Relaxed structures from a DFT study of Rh on Si's site in SiGe (F-43m)

They can include metastable forms and reference structures, such as a clean host or a free molecule. Learned potentials proposed many of the starting structures, and made any amorphous part.

A periodic cell (Ge108RhSi107, net moment 1 μB), relaxed in HSE06:
216
Lattice="-0.0001 0 -16.6403 16.6402 0 0.0001 0 -16.6402 0" pbc="T T T"
Ge 5.56 -16.637 -16.627
Ge 2.777 -13.867 -16.636
Ge 8.325 -13.862 -16.638
Ge 5.547 -5.542 -16.634
Ge 8.323 -2.773 -16.638
Ge 2.848 -2.71 -16.566
Si 1.404 -15.28 -15.272
Si 12.487 -15.257 -15.26
Si 4.162 -12.478 -15.251
Si 9.714 -12.477 -15.254
Si 15.261 -12.489 -15.261
Si 1.388 -9.704 -15.256
Si 6.935 -9.707 -15.253
Si 12.489 -9.704 -15.258
Si 4.161 -6.931 -15.252
Si 9.711 -6.936 -15.254
Si 15.264 -6.915 -15.264
Si 12.481 -4.16 -15.256
Si 1.401 -4.136 -15.258
Si 9.709 -1.385 -15.253
Si 15.28 -1.401 -15.281
Si 6.943 -15.246 -15.249
Si 6.941 -4.16 -15.248
Si 4.227 -1.371 -15.186
Ge 2.786 -16.637 -13.854
Ge 8.326 -16.638 -13.863
Ge 0.007 -13.883 -13.882
Ge 5.549 -13.864 -13.864
Ge 11.1 -13.867 -13.87
Ge 2.774 -11.091 -13.868
Ge 8.323 -11.093 -13.866
Ge 13.874 -11.097 -13.874
Ge 0.003 -8.312 -13.875
Ge 5.548 -8.32 -13.866
Ge 11.099 -8.323 -13.869
Ge 8.326 -5.551 -13.866
Ge 2.779 -5.542 -13.867
Ge 13.87 -5.543 -13.87
Ge 0.006 -2.774 -13.865
Ge 11.096 -2.773 -13.869
Ge 13.886 -0.001 -13.886
Ge 5.589 -2.781 -13.825
Si 9.713 -15.251 -12.481
Si 15.259 -15.257 -12.487
Si 4.165 -15.246 -12.47
Si 1.391 -12.487 -12.489
Si 6.936 -12.479 -12.478
Si 12.484 -12.478 -12.484
Si 4.161 -9.707 -12.479
Si 9.709 -9.706 -12.48
Si 15.258 -9.704 -12.489
Si 1.389 -6.932 -12.481
Si 6.935 -6.933 -12.479
Si 12.484 -6.934 -12.484
Si 4.166 -4.16 -12.473
Si 9.711 -4.16 -12.48
Si 15.256 -4.16 -12.481
Si 1.391 -1.385 -12.478
Si 6.958 -1.381 -12.456
Si 12.491 -1.388 -12.492
Ge 5.55 -16.638 -11.087
Ge 2.775 -13.862 -11.089
Ge 8.322 -13.868 -11.092
Ge 13.87 -13.867 -11.101
Ge 0.002 -11.095 -11.103
Ge 5.547 -11.093 -11.09
Ge 11.095 -11.094 -11.095
Ge 2.774 -8.321 -11.092
Ge 8.321 -8.321 -11.092
Ge 13.869 -8.323 -11.099
Ge 5.548 -5.551 -11.087
Ge 0.001 -5.547 -11.095
Ge 11.096 -5.549 -11.096
Ge 2.775 -2.773 -11.091
Ge 8.331 -2.776 -11.082
Ge 13.869 -2.773 -11.096
Ge 0.003 0 -11.094
Ge 11.1 0 -11.1
Si 1.387 -15.251 -9.707
Si 6.932 -15.251 -9.701
Si 12.481 -15.251 -9.713
Si 4.159 -12.477 -9.7
Si 9.707 -12.479 -9.707
Si 15.254 -12.477 -9.714
Si 1.387 -9.712 -9.707
Si 6.933 -9.706 -9.704
Si 12.48 -9.706 -9.709
Si 4.159 -6.937 -9.702
Si 9.707 -6.932 -9.707
Si 15.254 -6.936 -9.711
Si 1.387 -4.161 -9.707
Si 6.934 -4.16 -9.703
Si 12.479 -4.16 -9.711
Si 4.16 -1.385 -9.704
Si 9.707 -1.384 -9.707
Si 15.253 -1.385 -9.709
Ge 13.863 -16.638 -8.327
Ge 5.544 -13.867 -8.313
Ge 11.092 -13.868 -8.322
Ge 16.638 -13.862 -8.325
Ge 2.771 -11.095 -8.31
Ge 8.318 -11.094 -8.319
Ge 13.866 -11.093 -8.323
Ge -0.001 -8.321 -8.322
Ge 5.545 -8.323 -8.315
Ge 11.092 -8.321 -8.321
Ge 13.866 -5.551 -8.326
Ge 2.772 -5.547 -8.319
Ge 8.317 -5.549 -8.317
Ge 5.544 -2.773 -8.317
Ge 11.082 -2.776 -8.331
Ge 16.638 -2.773 -8.323
Ge 2.771 0 -8.32
Ge 8.314 0 -8.314
Si 12.456 -1.381 -6.958
Si 4.154 -15.257 -6.927
Si 9.701 -15.251 -6.933
Si 15.248 -15.246 -6.944
Si 1.383 -12.487 -6.925
Si 6.929 -12.478 -6.929
Si 12.478 -12.479 -6.936
Si 4.156 -9.705 -6.924
Si 9.704 -9.706 -6.933
Si 15.253 -9.707 -6.935
Si 1.384 -6.931 -6.932
Si 6.929 -6.934 -6.929
Si 12.478 -6.933 -6.935
Si 4.157 -4.16 -6.933
Si 9.703 -4.16 -6.934
Si 15.248 -4.16 -6.941
Si 1.382 -1.385 -6.935
Si 6.922 -1.388 -6.922
Ge 11.087 -16.638 -5.55
Ge 16.627 -16.637 -5.56
Ge 13.825 -2.781 -5.589
Ge 2.766 -13.883 -5.532
Ge 8.313 -13.867 -5.544
Ge 13.864 -13.864 -5.549
Ge -0.001 -11.091 -5.545
Ge 5.54 -11.097 -5.54
Ge 11.09 -11.093 -5.547
Ge 2.771 -8.312 -5.539
Ge 8.315 -8.323 -5.545
Ge 13.865 -8.32 -5.548
Ge 11.087 -5.551 -5.548
Ge 5.543 -5.544 -5.543
Ge 16.634 -5.541 -5.547
Ge 2.767 -2.774 -5.549
Ge 8.317 -2.773 -5.544
Ge 5.527 -0.002 -5.527
Si 6.927 -15.257 -4.154
Si 12.47 -15.246 -4.165
Si 4.152 -12.489 -4.152
Si 9.699 -12.477 -4.159
Si 15.251 -12.478 -4.162
Si 1.385 -9.704 -4.157
Si 6.924 -9.705 -4.156
Si 12.479 -9.707 -4.161
Si 9.702 -6.936 -4.159
Si 15.252 -6.931 -4.161
Si 6.932 -4.16 -4.157
Si 12.472 -4.16 -4.166
Si 1.372 -4.136 -4.155
Si 9.704 -1.385 -4.16
Si 15.186 -1.371 -4.227
Si 1.369 -15.28 -4.142
Si 4.15 -6.916 -4.15
Si 4.133 -1.402 -4.133
Ge 13.854 -16.637 -2.786
Ge 5.532 -13.883 -2.766
Ge 11.089 -13.862 -2.775
Ge 16.636 -13.867 -2.778
Ge 2.77 -11.094 -2.77
Ge 8.31 -11.095 -2.771
Ge 13.868 -11.091 -2.774
Ge 0.001 -8.314 -2.772
Ge 5.539 -8.312 -2.771
Ge 11.092 -8.321 -2.774
Ge 2.763 -5.518 -2.763
Ge 8.319 -5.547 -2.772
Ge 13.867 -5.541 -2.779
Ge 5.549 -2.774 -2.767
Ge 11.091 -2.773 -2.775
Ge 16.567 -2.708 -2.846
Ge 8.32 0 -2.771
Ge 2.707 -0.052 -2.709
Si 4.141 -15.281 -1.369
Si 9.707 -15.251 -1.387
Si 15.271 -15.28 -1.404
Si 1.387 -12.486 -1.387
Si 6.924 -12.487 -1.383
Si 12.489 -12.487 -1.391
Si 4.157 -9.704 -1.386
Si 9.707 -9.712 -1.387
Si 15.256 -9.704 -1.388
Si 1.387 -6.922 -1.387
Si 6.933 -6.932 -1.384
Si 12.481 -6.931 -1.389
Si 9.707 -4.161 -1.387
Si 4.156 -4.137 -1.372
Si 15.259 -4.136 -1.401
Rh 1.387 -1.524 -1.385
Si 6.935 -1.385 -1.382
Si 12.478 -1.385 -1.391
Ge 0.064 -0.052 -0.066
Ge 13.881 -13.882 -0.007
Ge 0.003 -11.094 -0.003
Ge 5.545 -11.092 0.001
Ge 11.103 -11.095 -0.002
Ge 2.772 -8.314 -0.001
Ge 8.322 -8.321 0.001
Ge 13.874 -8.312 -0.003
Ge 0.01 -5.518 -0.01
Ge 11.095 -5.547 -0.001
Ge 13.865 -2.774 -0.006
Ge 11.094 0 -0.003

A periodic cell (Ge108RhSi107, charge +1), relaxed in HSE06:
216
Lattice="-0.0001 0 -16.6403 16.6402 0 0.0001 0 -16.6402 0" pbc="T T T"
Ge 5.558 -16.638 -16.639
Ge 2.775 -13.856 -16.639
Ge 13.87 -13.87 -16.634
Ge 16.638 -5.558 -16.638
Ge 5.543 -5.543 -16.634
Ge 13.855 -2.775 -16.639
Si 1.408 -15.255 -15.256
Si 12.479 -15.256 -15.256
Si 9.707 -12.479 -15.254
Si 15.255 -12.479 -15.256
Si 1.386 -9.707 -15.253
Si 6.934 -9.706 -15.254
Si 12.479 -9.707 -15.254
Si 4.158 -6.934 -15.256
Si 9.706 -6.934 -15.254
Si 1.365 -4.158 -15.256
Si 6.934 -4.158 -15.256
Si 4.158 -1.365 -15.256
Si 9.706 -1.387 -15.253
Si 15.255 -1.408 -15.256
Si 6.938 -15.249 -15.249
Si 4.164 -12.475 -15.249
Si 15.249 -6.938 -15.249
Si 12.475 -4.164 -15.249
Ge 2.775 -16.638 -13.856
Ge 13.87 -16.634 -13.87
Ge 5.548 -13.866 -13.866
Ge 11.094 -13.866 -13.866
Ge 16.634 -13.87 -13.87
Ge 2.773 -11.092 -13.867
Ge 8.32 -11.093 -13.867
Ge 13.866 -11.094 -13.866
Ge 0 -8.321 -13.867
Ge 5.547 -8.32 -13.867
Ge 11.093 -8.321 -13.867
Ge 2.779 -5.543 -13.87
Ge 8.319 -5.547 -13.866
Ge 13.865 -5.548 -13.866
Ge 5.543 -2.779 -13.87
Ge 11.092 -2.773 -13.866
Ge 16.638 -2.775 -13.856
Ge 8.321 0 -13.866
Si 9.707 -15.253 -12.48
Si 15.255 -15.256 -12.479
Si 4.164 -15.249 -12.475
Si 1.391 -12.483 -12.484
Si 6.934 -12.479 -12.479
Si 12.48 -12.48 -12.48
Si 4.16 -9.706 -12.48
Si 9.706 -9.707 -12.48
Si 15.253 -9.707 -12.48
Si 1.382 -6.93 -12.483
Si 6.933 -6.933 -12.48
Si 12.479 -6.934 -12.479
Si 4.158 -4.158 -12.479
Si 9.706 -4.16 -12.48
Si 15.249 -4.164 -12.475
Si 1.386 -1.387 -12.476
Si 6.93 -1.382 -12.483
Si 12.483 -1.391 -12.483
Ge 2.773 -13.866 -11.092
Ge 8.32 -13.866 -11.093
Ge 13.866 -13.866 -11.094
Ge -0.001 -11.095 -11.096
Ge 5.547 -11.093 -11.093
Ge 11.093 -11.093 -11.093
Ge 2.774 -8.318 -11.096
Ge 8.32 -8.32 -11.093
Ge 13.866 -8.321 -11.093
Ge 0 -5.547 -11.092
Ge 5.547 -5.547 -11.094
Ge 11.093 -5.547 -11.093
Ge 2.773 -2.773 -11.091
Ge 8.318 -2.774 -11.096
Ge 13.866 -2.773 -11.092
Ge 0 0 -11.091
Ge 5.547 0 -11.092
Ge 11.095 0.001 -11.096
Si 1.386 -15.252 -9.707
Si 6.934 -15.253 -9.706
Si 12.479 -15.253 -9.708
Si 4.16 -12.479 -9.706
Si 9.707 -12.48 -9.707
Si 15.253 -12.479 -9.708
Si 1.386 -9.707 -9.707
Si 6.933 -9.707 -9.707
Si 12.48 -9.707 -9.707
Si 4.16 -6.934 -9.708
Si 9.707 -6.934 -9.707
Si 15.253 -6.934 -9.706
Si 1.386 -4.161 -9.707
Si 6.934 -4.16 -9.708
Si 12.479 -4.16 -9.706
Si 4.161 -1.387 -9.707
Si 9.707 -1.387 -9.707
Si 15.252 -1.387 -9.707
Ge 0 -13.866 -8.322
Ge 5.547 -13.866 -8.32
Ge 11.093 -13.866 -8.321
Ge 2.774 -11.095 -8.318
Ge 8.32 -11.093 -8.32
Ge 13.866 -11.093 -8.321
Ge -0.001 -8.318 -8.318
Ge 5.547 -8.321 -8.321
Ge 11.093 -8.32 -8.32
Ge 2.773 -5.547 -8.322
Ge 8.32 -5.547 -8.321
Ge 13.866 -5.547 -8.32
Ge 0 -2.773 -8.323
Ge 5.547 -2.773 -8.322
Ge 11.095 -2.774 -8.318
Ge 2.773 0 -8.323
Ge 8.318 0.001 -8.318
Ge 13.866 0 -8.322
Si 4.158 -15.256 -6.935
Si 9.706 -15.253 -6.934
Si 15.249 -15.249 -6.938
Si 1.382 -12.483 -6.93
Si 6.933 -12.48 -6.934
Si 12.479 -12.479 -6.935
Si 4.16 -9.707 -6.934
Si 9.707 -9.707 -6.934
Si 15.253 -9.706 -6.934
Si 1.391 -6.93 -6.931
Si 6.934 -6.934 -6.935
Si 12.48 -6.933 -6.933
Si 4.164 -4.164 -6.939
Si 9.707 -4.16 -6.934
Si 15.255 -4.158 -6.934
Si 1.386 -1.387 -6.938
Si 6.93 -1.391 -6.93
Si 12.483 -1.382 -6.93
Ge 16.638 -16.638 -5.558
Ge 2.775 -2.775 -5.558
Ge 5.543 -16.634 -5.543
Ge 2.779 -13.87 -5.543
Ge 8.319 -13.866 -5.547
Ge 13.865 -13.866 -5.548
Ge 0 -11.092 -5.547
Ge 5.547 -11.094 -5.547
Ge 11.093 -11.093 -5.547
Ge 2.773 -8.321 -5.547
Ge 8.32 -8.321 -5.547
Ge 13.866 -8.32 -5.547
Ge 5.548 -5.548 -5.548
Ge 11.094 -5.547 -5.547
Ge 16.634 -5.543 -5.543
Ge 8.321 -2.773 -5.547
Ge 13.87 -2.779 -5.543
Ge 11.092 0 -5.547
Si 1.365 -15.255 -4.158
Si 6.934 -15.256 -4.158
Si 12.475 -15.249 -4.165
Si 4.158 -12.479 -4.158
Si 9.706 -12.48 -4.16
Si 15.249 -12.475 -4.164
Si 1.386 -9.707 -4.161
Si 6.934 -9.707 -4.16
Si 12.479 -9.706 -4.16
Si 4.164 -6.938 -4.165
Si 9.707 -6.934 -4.16
Si 15.256 -6.934 -4.158
Si 1.408 -4.158 -4.158
Si 6.938 -4.164 -4.165
Si 12.479 -4.158 -4.158
Si 4.158 -1.408 -4.158
Si 9.707 -1.387 -4.161
Si 15.255 -1.365 -4.158
Ge 13.856 -16.638 -2.775
Ge 5.543 -13.87 -2.78
Ge 11.092 -13.866 -2.774
Ge 16.638 -13.856 -2.775
Ge 2.773 -11.091 -2.773
Ge 8.318 -11.095 -2.774
Ge 13.866 -11.092 -2.774
Ge 0 -8.323 -2.773
Ge 5.547 -8.321 -2.774
Ge 11.095 -8.318 -2.774
Ge 2.775 -5.558 -2.775
Ge 8.321 -5.547 -2.774
Ge 13.87 -5.543 -2.78
Ge 0.005 -2.768 -2.769
Ge 5.558 -2.775 -2.775
Ge 11.091 -2.773 -2.773
Ge 2.768 -0.005 -2.769
Ge 8.322 0 -2.773
Si 4.158 -15.255 -1.365
Si 9.707 -15.252 -1.387
Si 15.255 -15.255 -1.409
Si 1.386 -12.475 -1.387
Si 6.93 -12.483 -1.382
Si 12.483 -12.483 -1.391
Si 4.161 -9.707 -1.387
Si 9.707 -9.707 -1.387
Si 15.252 -9.707 -1.387
Si 1.386 -6.938 -1.387
Si 6.93 -6.93 -1.391
Si 12.483 -6.93 -1.382
Si 4.158 -4.158 -1.409
Si 9.707 -4.161 -1.387
Si 15.255 -4.158 -1.365
Rh 1.387 -1.387 -1.387
Si 6.938 -1.387 -1.387
Si 12.475 -1.387 -1.387
Ge 8.321 -13.866 0
Ge 0 -11.091 0
Ge 5.547 -11.092 0
Ge 11.095 -11.095 0.001
Ge 2.773 -8.323 0
Ge 8.318 -8.318 0.001
Ge 13.866 -8.321 0
Ge 11.092 -5.547 0
Ge 2.769 -2.769 -0.005
Ge 8.322 -2.773 0
Ge 0.005 -0.005 -0.005
Ge 11.091 0 0

A periodic cell (Ge108RhSi107, charge -1), relaxed in HSE06:
216
Lattice="-0.0001 0 -16.6403 16.6402 0 0.0001 0 -16.6402 0" pbc="T T T"
Ge 2.773 -8.323 -16.637
Ge 13.856 -8.329 -16.637
Ge 16.633 -5.563 -16.616
Ge 5.537 -5.545 -16.636
Ge 13.882 -2.78 -16.634
Ge 2.62 -2.912 -16.499
Si 1.398 -15.305 -15.305
Si 6.89 -15.279 -15.279
Si 12.499 -15.267 -15.267
Si 4.155 -12.487 -15.264
Si 9.701 -12.5 -15.263
Si 15.258 -12.495 -15.264
Si 1.384 -9.712 -15.255
Si 6.939 -9.716 -15.255
Si 12.473 -9.721 -15.255
Si 9.709 -6.935 -15.253
Si 12.482 -4.159 -15.255
Si 4.106 -1.443 -15.266
Si 9.702 -1.389 -15.261
Si 15.314 -1.397 -15.296
Si 4.164 -6.947 -15.243
Si 15.241 -6.949 -15.248
Si 6.928 -4.164 -15.249
Si 1.369 -4.299 -15.114
Ge 0.01 -13.902 -13.902
Ge 5.538 -13.875 -13.875
Ge 11.101 -13.882 -13.882
Ge 2.773 -11.1 -13.873
Ge 8.325 -11.105 -13.872
Ge 13.868 -11.107 -13.874
Ge 5.554 -8.332 -13.866
Ge 11.094 -8.326 -13.866
Ge 16.637 -8.33 -13.862
Ge 13.862 -5.55 -13.863
Ge 8.321 -5.549 -13.865
Ge 5.538 -2.778 -13.867
Ge 11.091 -2.774 -13.871
Ge 16.633 -2.798 -13.85
Ge 2.775 -0.015 -13.874
Ge 8.301 -0.005 -13.884
Ge 13.9 -0.021 -13.897
Ge 2.788 -5.633 -13.78
Si 4.155 -15.264 -12.487
Si 9.701 -15.262 -12.5
Si 15.258 -15.264 -12.495
Si 1.386 -12.5 -12.5
Si 6.933 -12.489 -12.49
Si 12.476 -12.488 -12.489
Si 4.159 -9.715 -12.48
Si 9.705 -9.712 -12.481
Si 15.249 -9.718 -12.483
Si 6.934 -6.936 -12.478
Si 12.478 -6.937 -12.476
Si 4.164 -4.171 -12.467
Si 9.709 -4.161 -12.478
Si 15.241 -4.165 -12.464
Si 1.384 -1.395 -12.482
Si 6.932 -1.396 -12.481
Si 12.493 -1.39 -12.497
Si 1.379 -6.983 -12.43
Ge 2.773 -13.872 -11.101
Ge 8.325 -13.871 -11.105
Ge 13.868 -13.874 -11.108
Ge 0.001 -11.104 -11.105
Ge 5.551 -11.099 -11.1
Ge 11.096 -11.097 -11.097
Ge 2.778 -8.344 -11.07
Ge 8.321 -8.322 -11.092
Ge 13.869 -8.323 -11.091
Ge 16.637 -5.552 -11.083
Ge 5.554 -5.548 -11.081
Ge 11.094 -5.548 -11.088
Ge 2.773 -2.776 -11.091
Ge 8.325 -2.774 -11.089
Ge 13.855 -2.776 -11.085
Ge -0.001 -0.006 -11.097
Ge 5.548 -0.003 -11.098
Ge 11.094 -0.005 -11.113
Si 1.384 -15.254 -9.712
Si 6.939 -15.255 -9.717
Si 12.473 -15.255 -9.722
Si 4.159 -12.48 -9.715
Si 9.705 -12.481 -9.712
Si 15.249 -12.482 -9.718
Si 1.38 -9.707 -9.707
Si 6.931 -9.707 -9.707
Si 12.479 -9.707 -9.707
Si 4.159 -6.934 -9.699
Si 9.705 -6.932 -9.702
Si 15.249 -6.931 -9.696
Si 1.384 -4.159 -9.702
Si 6.939 -4.158 -9.697
Si 12.473 -4.158 -9.692
Si 4.161 -1.387 -9.707
Si 9.717 -1.387 -9.707
Si 15.249 -1.387 -9.707
Ge 2.773 -16.637 -8.323
Ge 13.855 -16.637 -8.329
Ge 5.554 -13.865 -8.333
Ge 11.094 -13.866 -8.326
Ge 16.637 -13.861 -8.331
Ge 2.778 -11.069 -8.344
Ge 8.321 -11.091 -8.322
Ge 13.869 -11.091 -8.323
Ge 0.001 -8.309 -8.31
Ge 5.551 -8.314 -8.314
Ge 11.096 -8.317 -8.317
Ge 2.773 -5.541 -8.313
Ge 8.325 -5.542 -8.309
Ge 13.868 -5.54 -8.306
Ge -0.001 -2.768 -8.317
Ge 5.548 -2.77 -8.316
Ge 11.094 -2.768 -8.301
Ge 8.325 0.001 -8.325
Si 15.241 -15.248 -6.95
Si 1.379 -12.43 -6.984
Si 9.709 -15.252 -6.936
Si 4.164 -15.242 -6.947
Si 6.934 -12.477 -6.936
Si 12.478 -12.476 -6.938
Si 4.159 -9.698 -6.934
Si 9.705 -9.701 -6.933
Si 15.249 -9.696 -6.931
Si 1.386 -6.914 -6.914
Si 6.933 -6.924 -6.924
Si 12.476 -6.925 -6.925
Si 9.701 -4.151 -6.914
Si 4.155 -4.149 -6.927
Si 15.258 -4.15 -6.919
Si 1.384 -1.378 -6.932
Si 6.932 -1.377 -6.933
Si 12.493 -1.383 -6.917
Ge 16.633 -16.616 -5.564
Ge 13.862 -13.863 -5.551
Ge 2.788 -13.78 -5.634
Ge 16.637 -11.083 -5.552
Ge 5.538 -16.635 -5.547
Ge 8.321 -13.865 -5.549
Ge 5.554 -11.081 -5.548
Ge 11.094 -11.087 -5.548
Ge 2.773 -8.313 -5.541
Ge 8.325 -8.308 -5.542
Ge 13.868 -8.306 -5.54
Ge 0.01 -5.512 -5.512
Ge 5.538 -5.539 -5.539
Ge 11.101 -5.532 -5.532
Ge 2.775 -2.758 -5.54
Ge 8.301 -2.768 -5.53
Ge 13.9 -2.752 -5.517
Ge 11.091 0.001 -5.543
Si 1.369 -15.114 -4.3
Si 12.482 -15.254 -4.159
Si 6.928 -15.249 -4.164
Si 4.164 -12.467 -4.171
Si 9.709 -12.478 -4.161
Si 15.241 -12.464 -4.165
Si 1.384 -9.702 -4.159
Si 6.939 -9.697 -4.159
Si 12.473 -9.692 -4.159
Si 9.701 -6.913 -4.151
Si 9.702 -1.385 -4.153
Si 4.155 -6.926 -4.149
Si 15.258 -6.919 -4.15
Si 1.398 -4.108 -4.109
Si 6.89 -4.135 -4.135
Si 12.499 -4.147 -4.147
Si 15.313 -1.376 -4.118
Si 4.106 -1.33 -4.148
Ge 2.62 -16.501 -2.915
Ge 13.882 -16.634 -2.78
Ge 5.537 -13.868 -2.778
Ge 11.091 -13.871 -2.775
Ge 16.633 -13.851 -2.798
Ge 2.773 -11.091 -2.777
Ge 8.324 -11.089 -2.774
Ge 13.856 -11.084 -2.777
Ge -0.001 -8.316 -2.768
Ge 5.548 -8.316 -2.77
Ge 11.095 -8.3 -2.769
Ge 2.775 -5.539 -2.759
Ge 8.301 -5.53 -2.768
Ge 13.9 -5.516 -2.753
Ge 11.098 -2.767 -2.767
Ge 8.305 -0.003 -2.771
Ge 5.473 -2.75 -2.75
Ge 0.127 -2.639 -2.641
Si 4.104 -15.268 -1.444
Si 9.702 -15.26 -1.389
Si 15.314 -15.297 -1.397
Si 1.384 -12.482 -1.396
Si 6.931 -12.481 -1.396
Si 12.493 -12.497 -1.39
Si 4.161 -9.707 -1.387
Si 9.717 -9.707 -1.387
Si 15.249 -9.707 -1.387
Si 1.384 -6.931 -1.378
Si 6.931 -6.933 -1.378
Si 12.493 -6.916 -1.384
Si 9.702 -4.153 -1.385
Si 15.314 -4.117 -1.376
Rh 1.696 -1.387 -1.387
Si 6.904 -1.387 -1.387
Si 12.499 -1.387 -1.387
Si 4.104 -4.146 -1.33
Ge 0.127 -0.134 -0.133
Ge 2.775 -13.874 -0.015
Ge 8.301 -13.884 -0.005
Ge 13.9 -13.897 -0.021
Ge -0.001 -11.097 -0.006
Ge 5.548 -11.097 -0.003
Ge 11.095 -11.113 -0.005
Ge 8.324 -8.324 0.001
Ge 11.091 -5.543 0.001
Ge 8.305 -2.77 -0.003
Ge 5.474 -0.024 -0.024
Ge 11.098 -0.006 -0.006
